Relaxed surfaces of AuZr4N2 (I4/mmm)

Miller indices refer to the conventional cell with roughly a = 3.3 Å, c = 21.3 Å. A slab's termination, or an adsorbate's site, needn't be the most stable one. Unless it was free, the lattice is the bulk crystal's, which may come from another functional.

A (001) slab with N2Zr2 beyond the crystal's formula (1 Au, 4 N and 6 Zr atoms), relaxed in r2SCAN:
11
Lattice="3.2485 0 0 0 3.2485 0 0 0 27.945" pbc="T T F"
N 0 0 7.527
Zr 1.624 1.624 7.657
N 1.624 1.624 9.751
Zr 0 0 9.861
Zr 1.624 1.624 12.068
Au 0 0 13.973
Zr 1.624 1.624 15.877
Zr 0 0 18.084
N 1.624 1.624 18.194
Zr 1.624 1.624 20.288
N 0 0 20.418

A (001) slab with Au beyond the crystal's formula (2 Au, 2 N and 4 Zr atoms), relaxed in r2SCAN:
8
Lattice="3.2485 0 0 0 3.2485 0 0 0 25.601" pbc="T T F"
Au 0 0 7.592
Zr 1.624 1.624 9.394
N 1.624 1.624 11.633
Zr 0 0 11.714
Zr 1.624 1.624 13.887
N 0 0 13.968
Zr 0 0 16.207
Au 1.624 1.624 18.009

A (001) slab (2 Au, 4 N and 8 Zr atoms), relaxed in r2SCAN:
14
Lattice="3.2485 0 0 0 6.497 0 0 0 25.601" pbc="T T F"
Au 0 6.491 7.602
Zr 1.624 1.589 9.418
Zr 1.624 4.9 9.427
N 1.624 1.632 11.628
N 1.624 4.863 11.625
Zr 0 0.006 11.707
Zr 0 3.241 11.728
Zr 1.624 1.619 13.894
Zr 1.624 4.88 13.873
N 0 3.258 13.976
N 0 6.49 13.973
Zr 0 0.035 16.183
Zr 0 3.222 16.174
Au 1.624 1.63 17.999
